Relaxed structures from a DFT study of Cd at the Σ7 (321)[-111] symmetric tilt grain boundary in fcc Al

They can include metastable forms and reference structures, such as a clean host or a free molecule. Learned potentials proposed many of the starting structures, and made any amorphous part.

A periodic cell (207 Al and 1 Cd atoms), relaxed in r2SCAN with the first 28 atoms held:
208
Lattice="9.2253 -4.3147 0 9.2253 8.6294 0 0 0 28.6391" pbc="T T T"
Al 3.16 0 0.498
Al 10.078 0 0.498
Al 7.772 4.315 0.498
Al 14.691 4.314 0.498
Al 10.19 -2.713 0.655
Al 7.884 1.602 0.655
Al 14.803 1.602 0.655
Al 12.497 5.917 0.655
Al 7.652 -1.274 1.023
Al 5.346 3.041 1.023
Al 12.265 3.041 1.023
Al 9.959 7.356 1.023
Al 5.524 0.343 1.956
Al 12.442 0.342 1.956
Al 10.136 4.657 1.956
Al 17.055 4.657 1.956
Al 3.689 -1.026 26.801
Al 10.607 -1.027 26.801
Al 8.301 3.288 26.801
Al 15.22 3.288 26.801
Al 6.038 -2.318 27.451
Al 3.732 1.997 27.451
Al 10.65 1.996 27.451
Al 8.344 6.311 27.451
Al 5.859 0.366 27.942
Al 12.777 0.365 27.942
Al 10.471 4.68 27.942
Al 17.39 4.68 27.942
Al 5.513 -2.416 2.421
Al 3.205 1.898 2.423
Al 10.127 1.899 2.422
Al 7.818 6.214 2.42
Al 3.193 -0.973 2.984
Al 10.114 -0.972 2.986
Al 7.807 3.343 2.983
Al 14.726 3.342 2.984
Al 0.922 0.584 3.417
Al 7.842 0.586 3.414
Al 5.534 4.9 3.417
Al 12.454 4.898 3.413
Al 7.826 -2.147 3.997
Al 5.519 2.17 3.998
Al 12.439 2.168 3.997
Al 10.132 6.484 3.998
Al 5.517 -0.609 4.568
Al 12.436 -0.608 4.572
Al 10.131 3.706 4.57
Al 17.049 3.706 4.57
Al 3.209 0.921 5.073
Al 10.13 0.921 5.077
Al 7.823 5.236 5.072
Al 14.742 5.234 5.074
Al 10.127 -1.863 5.622
Al 14.74 2.45 5.62
Al 7.822 2.453 5.616
Al 12.435 6.765 5.619
Al 0.911 -0.306 6.143
Al 7.831 -0.307 6.137
Al 5.524 4.007 6.142
Al 12.445 4.005 6.142
Al 7.82 -3.083 6.683
Al 5.511 1.233 6.679
Al 12.433 1.231 6.686
Al 10.126 5.548 6.683
Al 5.521 -1.544 7.215
Al 3.213 2.771 7.22
Al 10.137 2.773 7.217
Al 7.826 7.084 7.214
Al 3.21 -0.005 7.753
Al 10.133 -0.006 7.761
Al 7.826 4.314 7.75
Al 14.745 4.305 7.752
Al 10.13 -2.785 8.294
Al 7.823 1.533 8.272
Al 14.744 1.528 8.29
Al 12.436 5.842 8.282
Al 7.837 -1.242 8.816
Al 5.528 3.071 8.824
Al 12.454 3.072 8.823
Al 10.137 7.385 8.823
Al 5.512 0.293 9.357
Al 12.436 0.292 9.374
Al 10.132 4.61 9.37
Al 17.049 4.599 9.359
Al 5.516 -2.456 9.862
Al 3.213 1.867 9.877
Al 10.139 1.871 9.874
Al 7.828 6.183 9.876
Al 3.212 -0.945 10.424
Al 7.847 3.387 10.418
Al 14.773 3.373 10.444
Al 10.155 -0.938 10.459
Al 0.891 0.582 10.948
Al 7.815 0.601 10.9
Al 5.508 4.893 10.941
Al 12.43 4.899 10.936
Al 7.832 -2.191 11.447
Al 5.522 2.143 11.491
Al 12.454 2.15 11.485
Al 10.132 6.464 11.492
Al 5.453 -0.601 12.122
Al 12.43 -0.569 12.242
Al 10.146 3.764 12.224
Al 17.039 3.751 12.247
Al 3.228 0.994 12.47
Al 10.166 1.025 12.475
Al 7.843 5.318 12.473
Al 14.755 5.311 12.469
Al 7.818 2.388 13.048
Al 10.119 -2.026 13.145
Al 14.713 2.291 13.114
Al 12.401 6.612 13.111
Al 1.038 -0.396 13.631
Cd 7.872 -0.366 13.643
Al 5.66 3.917 13.625
Al 12.581 3.92 13.62
Al 3.697 -0.025 14.832
Al 10.719 -0.004 14.828
Al 8.341 4.292 14.834
Al 15.264 4.281 14.818
Al 5.847 -1.657 15.019
Al 3.644 2.688 14.984
Al 10.547 2.702 14.984
Al 8.241 7 14.988
Al 13.107 1.278 15.346
Al 10.774 5.573 15.337
Al 8.447 -3.091 15.428
Al 6.085 1.252 15.52
Al 1.369 -0.366 16.295
Al 8.309 -0.353 16.331
Al 5.985 3.973 16.291
Al 12.902 3.967 16.283
Al 10.609 -1.916 16.747
Al 8.299 2.403 16.769
Al 15.222 2.408 16.769
Al 12.891 6.713 16.785
Al 3.695 0.957 17.328
Al 10.619 0.964 17.318
Al 8.314 5.271 17.323
Al 15.232 5.265 17.32
Al 5.974 -0.611 17.777
Al 12.889 -0.597 17.751
Al 10.587 3.716 17.755
Al 17.507 3.706 17.772
Al 8.3 -2.188 18.349
Al 12.911 2.136 18.335
Al 10.599 6.444 18.349
Al 5.989 2.141 18.353
Al 1.376 0.593 18.911
Al 8.297 0.596 18.924
Al 5.989 4.907 18.911
Al 12.906 4.903 18.913
Al 3.683 -0.935 19.425
Al 10.603 -0.936 19.41
Al 8.3 3.379 19.42
Al 15.216 3.377 19.423
Al 5.993 -2.469 19.964
Al 3.685 1.852 19.962
Al 10.606 1.853 19.962
Al 8.297 6.161 19.967
Al 5.983 0.293 20.489
Al 12.901 0.293 20.482
Al 10.597 4.605 20.488
Al 17.516 4.604 20.491
Al 8.303 -1.249 21.032
Al 5.997 3.069 21.031
Al 12.915 3.067 21.029
Al 10.609 7.381 21.032
Al 10.602 -2.789 21.559
Al 8.298 1.528 21.564
Al 15.215 1.526 21.562
Al 12.908 5.84 21.563
Al 3.686 -0.013 22.101
Al 10.606 -0.013 22.098
Al 8.3 4.301 22.103
Al 15.218 4.301 22.102
Al 5.993 -1.55 22.635
Al 3.687 2.766 22.632
Al 10.607 2.766 22.634
Al 8.301 7.079 22.635
Al 8.288 -3.091 23.172
Al 5.981 1.224 23.171
Al 12.9 1.224 23.17
Al 10.594 5.538 23.171
Al 1.389 -0.314 23.717
Al 8.308 -0.315 23.718
Al 6.001 4.001 23.718
Al 12.92 4.002 23.719
Al 10.606 -1.89 24.214
Al 8.299 2.424 24.216
Al 15.218 2.423 24.215
Al 12.911 6.738 24.215
Al 3.669 0.921 24.786
Al 10.589 0.92 24.787
Al 8.283 5.235 24.788
Al 15.201 5.235 24.789
Al 6.016 -0.603 25.282
Al 12.934 -0.603 25.281
Al 10.628 3.713 25.282
Al 17.548 3.712 25.282
Al 8.302 -2.168 25.833
Al 5.995 2.146 25.834
Al 12.915 2.146 25.834
Al 10.609 6.46 25.833
Al 1.397 0.542 26.578
Al 8.315 0.541 26.577
Al 6.009 4.855 26.577
Al 12.928 4.856 26.576

A periodic cell (207 Al and 1 Cd atoms), relaxed in r2SCAN with the first 28 atoms held:
208
Lattice="9.2253 -4.3147 0 9.2253 8.6294 0 0 0 28.6391" pbc="T T T"
Al 3.16 0 0.498
Al 10.078 0 0.498
Al 7.772 4.315 0.498
Al 14.691 4.314 0.498
Al 10.19 -2.713 0.655
Al 7.884 1.602 0.655
Al 14.803 1.602 0.655
Al 12.497 5.917 0.655
Al 7.652 -1.274 1.023
Al 5.346 3.041 1.023
Al 12.265 3.041 1.023
Al 9.959 7.356 1.023
Al 5.524 0.343 1.956
Al 12.442 0.342 1.956
Al 10.136 4.657 1.956
Al 17.055 4.657 1.956
Al 3.689 -1.026 26.801
Al 10.607 -1.027 26.801
Al 8.301 3.288 26.801
Al 15.22 3.288 26.801
Al 6.038 -2.318 27.451
Al 3.732 1.997 27.451
Al 10.65 1.996 27.451
Al 8.344 6.311 27.451
Al 5.859 0.366 27.942
Al 12.777 0.365 27.942
Al 10.471 4.68 27.942
Al 17.39 4.68 27.942
Al 5.515 -2.418 2.423
Al 3.208 1.898 2.422
Al 10.127 1.898 2.423
Al 7.822 6.212 2.424
Al 3.197 -0.975 2.986
Al 10.116 -0.974 2.986
Al 7.81 3.34 2.985
Al 14.729 3.341 2.986
Al 0.925 0.582 3.415
Al 7.844 0.582 3.417
Al 5.538 4.897 3.416
Al 12.456 4.896 3.416
Al 7.83 -2.148 3.999
Al 5.523 2.166 3.998
Al 12.442 2.166 3.999
Al 10.137 6.48 4.001
Al 5.522 -0.611 4.572
Al 12.441 -0.611 4.571
Al 10.134 3.703 4.572
Al 17.054 3.705 4.571
Al 3.216 0.918 5.075
Al 10.133 0.917 5.076
Al 7.828 5.232 5.076
Al 14.747 5.232 5.074
Al 10.133 -1.866 5.622
Al 7.827 2.446 5.622
Al 14.747 2.447 5.619
Al 12.441 6.763 5.622
Al 0.919 -0.31 6.143
Al 7.837 -0.311 6.145
Al 5.532 4.003 6.142
Al 12.45 4.004 6.142
Al 7.827 -3.086 6.685
Al 5.52 1.226 6.686
Al 12.438 1.228 6.683
Al 10.132 5.542 6.686
Al 5.528 -1.547 7.219
Al 3.222 2.767 7.218
Al 10.139 2.766 7.219
Al 7.836 7.082 7.216
Al 3.22 -0.011 7.756
Al 10.138 -0.01 7.758
Al 7.833 4.302 7.757
Al 14.752 4.305 7.753
Al 10.14 -2.791 8.29
Al 7.832 1.522 8.291
Al 14.751 1.522 8.282
Al 12.444 5.837 8.288
Al 7.845 -1.249 8.83
Al 5.539 3.063 8.824
Al 12.456 3.065 8.824
Al 10.151 7.382 8.825
Al 5.524 0.285 9.374
Al 12.442 0.288 9.366
Al 10.135 4.6 9.372
Al 17.058 4.603 9.37
Al 5.531 -2.453 9.875
Al 3.225 1.861 9.872
Al 10.142 1.86 9.878
Al 7.839 6.177 9.868
Al 3.243 -0.95 10.437
Al 10.16 -0.948 10.444
Al 7.857 3.364 10.445
Al 14.774 3.372 10.427
Al 0.905 0.581 10.939
Al 7.821 0.576 10.946
Al 5.519 4.891 10.924
Al 12.433 4.888 10.937
Al 7.843 -2.175 11.496
Al 5.535 2.135 11.492
Al 12.45 2.138 11.489
Al 10.149 6.454 11.482
Al 5.52 -0.576 12.234
Al 12.441 -0.574 12.191
Al 10.133 3.741 12.233
Al 17.065 3.747 12.215
Al 3.23 0.984 12.454
Al 10.15 0.992 12.47
Al 7.854 5.31 12.453
Al 14.767 5.306 12.462
Al 10.123 -2.015 13.124
Al 7.802 2.289 13.124
Al 14.757 2.324 13.056
Al 12.415 6.605 13.099
Al 1.049 -0.404 13.606
Al 7.971 -0.404 13.618
Al 5.67 3.928 13.588
Al 12.589 3.915 13.607
Al 3.716 -0.04 14.811
Al 10.648 -0.006 14.834
Al 8.38 4.303 14.8
Al 15.236 4.284 14.822
Al 3.587 2.662 14.851
Al 5.924 -1.625 14.969
Al 10.557 2.694 14.975
Al 8.222 7.012 14.961
Al 13.123 1.306 15.134
Al 8.44 -3.066 15.281
Al 6.142 1.259 15.314
Al 10.789 5.578 15.3
Al 6.028 3.987 16.232
Al 1.349 -0.374 16.263
Al 8.269 -0.36 16.273
Al 12.886 3.944 16.277
Al 10.546 -1.959 16.7
Al 8.274 2.411 16.732
Al 12.9 6.703 16.747
Al 15.186 2.4 16.754
Al 3.682 0.914 17.3
Al 10.545 0.998 17.316
Al 8.308 5.29 17.298
Al 15.219 5.271 17.309
Al 5.963 -0.605 17.745
Cd 12.868 -0.567 17.655
Al 10.569 3.733 17.74
Al 17.489 3.72 17.737
Al 8.281 -2.18 18.331
Al 6.003 2.123 18.321
Al 10.596 6.457 18.333
Al 12.888 2.187 18.369
Al 1.366 0.595 18.894
Al 8.279 0.593 18.902
Al 6.009 4.93 18.909
Al 12.899 4.923 18.908
Al 3.676 -0.936 19.416
Al 10.567 -0.942 19.427
Al 8.293 3.385 19.403
Al 15.211 3.387 19.42
Al 5.984 -2.461 19.961
Al 3.675 1.833 19.977
Al 10.59 1.855 19.968
Al 8.298 6.175 19.956
Al 5.973 0.291 20.483
Al 12.894 0.304 20.514
Al 10.589 4.612 20.483
Al 17.509 4.612 20.482
Al 8.286 -1.245 21.03
Al 5.984 3.072 21.009
Al 12.909 3.078 21.036
Al 10.603 7.388 21.023
Al 10.591 -2.788 21.559
Al 8.285 1.532 21.552
Al 15.212 1.535 21.558
Al 12.902 5.845 21.561
Al 3.68 -0.014 22.103
Al 10.593 -0.009 22.102
Al 8.29 4.306 22.09
Al 15.213 4.308 22.1
Al 5.987 -1.546 22.633
Al 3.679 2.768 22.636
Al 10.599 2.769 22.63
Al 8.296 7.085 22.629
Al 8.28 -3.087 23.169
Al 5.973 1.228 23.163
Al 12.893 1.231 23.175
Al 10.588 5.541 23.165
Al 1.382 -0.313 23.716
Al 8.299 -0.31 23.716
Al 5.995 4.003 23.709
Al 12.917 4.004 23.72
Al 10.599 -1.888 24.215
Al 8.293 2.427 24.209
Al 15.215 2.426 24.213
Al 12.908 6.74 24.215
Al 3.666 0.922 24.787
Al 10.582 0.923 24.787
Al 8.278 5.236 24.782
Al 15.198 5.237 24.787
Al 6.012 -0.6 25.28
Al 12.932 -0.6 25.282
Al 10.626 3.714 25.28
Al 17.544 3.714 25.28
Al 8.3 -2.167 25.834
Al 5.993 2.147 25.831
Al 12.913 2.148 25.835
Al 10.606 6.462 25.832
Al 1.394 0.542 26.579
Al 8.313 0.543 26.573
Al 6.007 4.856 26.576
Al 12.928 4.856 26.578

A periodic cell (207 Al and 1 Cd atoms), relaxed in r2SCAN with the first 28 atoms held:
208
Lattice="9.2253 -4.3147 0 9.2253 8.6294 0 0 0 28.6391" pbc="T T T"
Al 3.16 0 0.498
Al 10.078 0 0.498
Al 7.772 4.315 0.498
Al 14.691 4.314 0.498
Al 10.19 -2.713 0.655
Al 7.884 1.602 0.655
Al 14.803 1.602 0.655
Al 12.497 5.917 0.655
Al 7.652 -1.274 1.023
Al 5.346 3.041 1.023
Al 12.265 3.041 1.023
Al 9.959 7.356 1.023
Al 5.524 0.343 1.956
Al 12.442 0.342 1.956
Al 10.136 4.657 1.956
Al 17.055 4.657 1.956
Al 3.689 -1.026 26.801
Al 10.607 -1.027 26.801
Al 8.301 3.288 26.801
Al 15.22 3.288 26.801
Al 6.038 -2.318 27.451
Al 3.732 1.997 27.451
Al 10.65 1.996 27.451
Al 8.344 6.311 27.451
Al 5.859 0.366 27.942
Al 12.777 0.365 27.942
Al 10.471 4.68 27.942
Al 17.39 4.68 27.942
Al 5.513 -2.417 2.421
Al 3.205 1.899 2.422
Al 10.128 1.898 2.426
Al 7.819 6.213 2.424
Al 3.195 -0.974 2.986
Al 10.115 -0.973 2.988
Al 7.809 3.343 2.984
Al 14.725 3.34 2.985
Al 0.921 0.584 3.417
Al 7.842 0.584 3.415
Al 5.534 4.899 3.418
Al 12.455 4.896 3.415
Al 7.826 -2.148 3.997
Al 5.519 2.169 3.997
Al 12.441 2.165 4.003
Al 10.133 6.483 3.998
Al 5.518 -0.611 4.571
Al 12.438 -0.61 4.575
Al 10.135 3.707 4.573
Al 17.048 3.704 4.569
Al 3.209 0.919 5.077
Al 10.133 0.919 5.083
Al 7.825 5.236 5.077
Al 14.743 5.232 5.074
Al 10.129 -1.864 5.627
Al 7.824 2.454 5.611
Al 14.744 2.45 5.625
Al 12.435 6.763 5.62
Al 0.911 -0.31 6.142
Al 7.832 -0.31 6.14
Al 5.527 4.006 6.149
Al 12.452 4.009 6.146
Al 7.821 -3.093 6.677
Al 5.512 1.23 6.679
Al 12.438 1.23 6.691
Al 10.131 5.548 6.687
Al 5.52 -1.55 7.214
Al 3.218 2.768 7.224
Al 10.144 2.776 7.219
Al 7.831 7.084 7.219
Al 3.2 -0.014 7.75
Al 10.137 -0.007 7.768
Al 7.83 4.312 7.756
Al 14.752 4.311 7.761
Al 7.828 1.543 8.249
Al 10.131 -2.793 8.291
Al 14.751 1.526 8.293
Al 12.442 5.845 8.295
Al 7.835 -1.277 8.8
Al 5.537 3.066 8.833
Al 12.466 3.076 8.825
Al 10.144 7.385 8.831
Al 5.473 0.284 9.337
Al 12.447 0.286 9.379
Al 10.135 4.613 9.371
Al 17.05 4.601 9.374
Al 5.523 -2.448 9.89
Al 3.222 1.852 9.876
Al 10.173 1.889 9.874
Al 7.83 6.186 9.881
Al 7.853 3.415 10.447
Al 10.196 -0.969 10.459
Al 3.236 -0.95 10.466
Al 14.773 3.374 10.454
Al 0.889 0.572 10.95
Cd 7.786 0.567 10.96
Al 5.509 4.898 10.95
Al 12.422 4.891 10.951
Al 7.83 -2.234 11.535
Al 12.459 2.146 11.495
Al 5.488 2.169 11.521
Al 10.129 6.457 11.502
Al 10.124 3.749 12.245
Al 5.444 -0.589 12.336
Al 12.432 -0.557 12.265
Al 17.032 3.723 12.262
Al 3.205 1.009 12.479
Al 10.184 1.021 12.508
Al 7.836 5.306 12.487
Al 14.736 5.303 12.484
Al 10.1 -2.021 13.133
Al 14.713 2.285 13.136
Al 12.369 6.577 13.15
Al 7.821 2.301 13.219
Al 1.036 -0.392 13.631
Al 5.665 3.915 13.638
Al 12.568 3.894 13.636
Al 7.974 -0.432 13.686
Al 3.721 -0.029 14.821
Al 10.644 -0.028 14.844
Al 15.263 4.29 14.831
Al 8.349 4.328 14.853
Al 5.923 -1.63 15.015
Al 3.623 2.692 14.989
Al 10.531 2.695 14.994
Al 8.245 7.025 15.007
Al 13.073 1.26 15.349
Al 8.46 -3.051 15.371
Al 6.149 1.25 15.361
Al 10.772 5.571 15.371
Al 1.369 -0.353 16.29
Al 8.292 -0.35 16.319
Al 5.979 3.96 16.291
Al 12.901 3.961 16.291
Al 10.605 -1.92 16.768
Al 8.291 2.404 16.759
Al 15.214 2.398 16.76
Al 12.906 6.718 16.766
Al 3.701 0.957 17.315
Al 10.617 0.965 17.323
Al 8.307 5.278 17.335
Al 15.229 5.27 17.324
Al 5.97 -0.601 17.765
Al 12.888 -0.6 17.753
Al 10.581 3.718 17.756
Al 17.503 3.717 17.761
Al 8.296 -2.183 18.345
Al 5.988 2.134 18.337
Al 12.908 2.135 18.337
Al 10.602 6.449 18.34
Al 1.377 0.592 18.91
Al 8.294 0.597 18.917
Al 5.985 4.908 18.91
Al 12.904 4.908 18.909
Al 3.682 -0.935 19.419
Al 10.602 -0.936 19.418
Al 8.295 3.38 19.417
Al 15.215 3.378 19.417
Al 5.99 -2.464 19.962
Al 3.685 1.851 19.958
Al 10.604 1.853 19.962
Al 8.297 6.168 19.966
Al 5.982 0.293 20.488
Al 12.9 0.292 20.485
Al 10.594 4.609 20.486
Al 17.514 4.607 20.488
Al 8.301 -1.246 21.029
Al 5.994 3.069 21.027
Al 12.913 3.068 21.027
Al 10.608 7.383 21.028
Al 10.602 -2.787 21.559
Al 8.294 1.528 21.561
Al 15.213 1.527 21.56
Al 12.907 5.842 21.56
Al 3.686 -0.012 22.1
Al 10.604 -0.012 22.1
Al 8.298 4.303 22.1
Al 15.216 4.303 22.1
Al 5.993 -1.548 22.633
Al 3.687 2.767 22.631
Al 10.605 2.768 22.632
Al 8.299 7.082 22.634
Al 8.287 -3.09 23.171
Al 5.979 1.225 23.17
Al 12.898 1.225 23.169
Al 10.592 5.54 23.169
Al 1.388 -0.313 23.716
Al 8.306 -0.313 23.717
Al 6 4.002 23.716
Al 12.918 4.002 23.716
Al 10.605 -1.89 24.213
Al 8.298 2.425 24.215
Al 15.217 2.425 24.213
Al 12.911 6.74 24.213
Al 3.669 0.921 24.787
Al 10.587 0.921 24.786
Al 8.281 5.236 24.786
Al 15.2 5.235 24.787
Al 6.015 -0.601 25.28
Al 12.933 -0.602 25.279
Al 10.627 3.714 25.281
Al 17.547 3.713 25.281
Al 8.302 -2.168 25.833
Al 5.995 2.146 25.833
Al 12.914 2.147 25.833
Al 10.608 6.461 25.834
Al 1.397 0.542 26.578
Al 8.315 0.541 26.578
Al 6.008 4.857 26.576
Al 12.928 4.855 26.578

A slab (208 Al and 1 Cd atoms), relaxed in r2SCAN with the first 28 atoms held:
209
Lattice="9.2253 -4.3147 0 9.2253 8.6294 0 0 0 40.41" pbc="T T F"
Al 3.699 -1.027 18.576
Al 10.617 -1.028 18.576
Al 8.311 3.287 18.576
Al 15.23 3.287 18.576
Al 6.041 -2.307 19.231
Al 3.735 2.008 19.231
Al 10.653 2.007 19.231
Al 8.347 6.322 19.231
Al 5.866 0.366 19.706
Al 12.784 0.365 19.706
Al 10.478 4.68 19.706
Al 17.397 4.68 19.706
Al 3.16 0.007 20.897
Al 10.079 0.006 20.897
Al 7.773 4.321 20.897
Al 14.691 4.321 20.897
Al 10.193 -2.699 21.047
Al 7.887 1.616 21.047
Al 14.806 1.616 21.047
Al 12.5 5.931 21.047
Al 7.665 -1.25 21.427
Al 5.358 3.065 21.427
Al 12.277 3.064 21.427
Al 9.971 7.379 21.427
Al 5.53 0.361 22.353
Al 12.448 0.361 22.353
Al 10.142 4.676 22.353
Al 17.061 4.675 22.353
Al 3.754 0.064 6.524
Al 10.674 0.064 6.524
Al 8.367 4.379 6.526
Al 15.286 4.379 6.523
Al 5.969 -1.531 6.972
Al 3.662 2.784 6.971
Al 10.581 2.784 6.972
Al 8.274 7.099 6.973
Al 8.315 -3.063 7.524
Al 6.009 1.252 7.522
Al 12.928 1.253 7.521
Al 10.621 5.567 7.523
Al 1.377 -0.306 7.89
Al 8.296 -0.306 7.891
Al 5.988 4.01 7.891
Al 12.908 4.009 7.89
Al 10.598 -1.876 8.521
Al 8.291 2.439 8.521
Al 15.21 2.439 8.521
Al 12.904 6.753 8.521
Al 3.69 0.908 9.126
Al 10.61 0.907 9.126
Al 8.303 5.222 9.127
Al 15.222 5.223 9.126
Al 6.013 -0.639 9.645
Al 12.931 -0.64 9.644
Al 10.625 3.675 9.646
Al 17.544 3.676 9.646
Al 8.317 -2.167 10.159
Al 6.01 2.149 10.158
Al 12.929 2.148 10.158
Al 10.623 6.463 10.159
Al 1.389 0.578 10.659
Al 8.309 0.578 10.658
Al 6.001 4.893 10.659
Al 12.921 4.894 10.658
Al 3.713 -0.957 11.199
Al 10.632 -0.957 11.199
Al 8.325 3.357 11.2
Al 15.245 3.358 11.2
Al 6.014 -2.487 11.765
Al 3.707 1.829 11.764
Al 10.625 1.828 11.764
Al 8.32 6.143 11.765
Al 6.016 0.297 12.296
Al 12.934 0.297 12.296
Al 10.628 4.611 12.297
Al 17.547 4.611 12.297
Al 8.321 -1.246 12.822
Al 6.015 3.068 12.822
Al 12.934 3.068 12.822
Al 10.628 7.383 12.822
Al 10.623 -2.795 13.339
Al 8.317 1.519 13.34
Al 15.236 1.519 13.339
Al 12.929 5.833 13.339
Al 3.701 -0.022 13.886
Al 10.62 -0.021 13.887
Al 8.313 4.292 13.886
Al 15.232 4.293 13.887
Al 6.008 -1.553 14.426
Al 3.702 2.762 14.425
Al 10.62 2.762 14.425
Al 8.315 7.077 14.425
Al 8.299 -3.091 14.959
Al 5.993 1.224 14.96
Al 12.912 1.224 14.959
Al 10.605 5.538 14.959
Al 1.398 -0.317 15.502
Al 8.317 -0.317 15.503
Al 6.011 3.998 15.503
Al 12.929 3.998 15.502
Al 10.612 -1.894 15.998
Al 8.305 2.42 15.998
Al 15.225 2.42 15.998
Al 12.917 6.734 15.998
Al 3.677 0.922 16.573
Al 10.597 0.921 16.573
Al 8.291 5.236 16.571
Al 15.209 5.235 16.571
Al 6.022 -0.602 17.06
Al 12.941 -0.601 17.06
Al 10.634 3.713 17.06
Al 17.554 3.713 17.06
Al 8.306 -2.164 17.616
Al 6.001 2.152 17.617
Al 12.919 2.152 17.616
Al 10.612 6.466 17.616
Al 1.403 0.542 18.349
Al 8.322 0.542 18.346
Al 6.016 4.856 18.348
Al 12.936 4.856 18.345
Al 5.524 -2.398 22.801
Al 3.218 1.914 22.8
Al 10.137 1.916 22.801
Al 7.829 6.23 22.802
Al 3.207 -0.96 23.375
Al 10.126 -0.96 23.375
Al 7.82 3.354 23.373
Al 14.737 3.353 23.373
Al 0.937 0.595 23.799
Al 7.857 0.596 23.795
Al 5.548 4.91 23.798
Al 12.468 4.91 23.795
Al 7.841 -2.137 24.384
Al 5.535 2.178 24.383
Al 12.451 2.177 24.385
Al 10.147 6.491 24.386
Al 12.454 -0.603 24.95
Al 5.537 -0.6 24.956
Al 10.145 3.711 24.957
Al 17.065 3.712 24.954
Al 3.233 0.932 25.45
Al 10.148 0.93 25.456
Al 7.843 5.244 25.455
Al 14.764 5.247 25.452
Al 10.155 -1.858 25.997
Al 7.847 2.455 26.002
Al 14.765 2.455 26.001
Al 12.462 6.77 25.997
Al 0.942 -0.302 26.526
Al 7.86 -0.303 26.523
Al 5.553 4.008 26.522
Al 12.47 4.013 26.518
Al 7.854 -3.077 27.064
Al 5.549 1.233 27.067
Al 12.46 1.234 27.06
Al 10.158 5.55 27.069
Al 5.561 -1.541 27.61
Al 3.252 2.773 27.594
Al 10.164 2.77 27.613
Al 7.867 7.089 27.599
Al 3.259 -0.003 28.12
Al 10.176 -0.001 28.133
Al 7.867 4.315 28.133
Al 14.789 4.321 28.121
Al 14.786 1.528 28.647
Al 10.173 -2.776 28.654
Al 7.864 1.531 28.662
Al 12.481 5.845 28.659
Al 7.878 -1.25 29.214
Al 5.566 3.062 29.218
Al 12.481 3.073 29.192
Al 10.182 7.378 29.215
Al 12.474 0.278 29.741
Al 5.561 0.285 29.769
Al 10.165 4.595 29.766
Al 17.093 4.606 29.753
Al 3.258 1.834 30.242
Al 5.559 -2.465 30.27
Al 10.169 1.839 30.291
Al 7.865 6.168 30.262
Al 14.802 3.383 30.749
Al 3.266 -0.944 30.775
Al 10.178 -0.925 30.8
Al 7.862 3.376 30.789
Al 0.95 0.616 31.29
Al 7.867 0.607 31.308
Al 5.549 4.922 31.299
Al 12.471 4.927 31.306
Al 12.481 2.165 31.809
Al 7.844 -2.178 31.898
Al 5.539 2.127 31.915
Al 10.156 6.458 31.894
Al 12.459 -0.663 32.44
Al 5.543 -0.62 32.541
Al 10.143 3.719 32.506
Al 17.113 3.73 32.51
Al 3.261 0.929 32.892
Al 7.875 5.272 32.902
Al 14.778 5.252 32.913
Al 10.206 0.968 33.004
Al 14.834 2.527 33.387
Al 10.138 -1.853 33.455
Al 7.84 2.473 33.466
Al 12.443 6.773 33.463
Al 1.018 -0.252 33.901
Al 7.925 -0.257 33.9
Al 12.52 4.033 33.936
Al 5.636 4.065 33.91
Cd 12.559 1.259 34.649
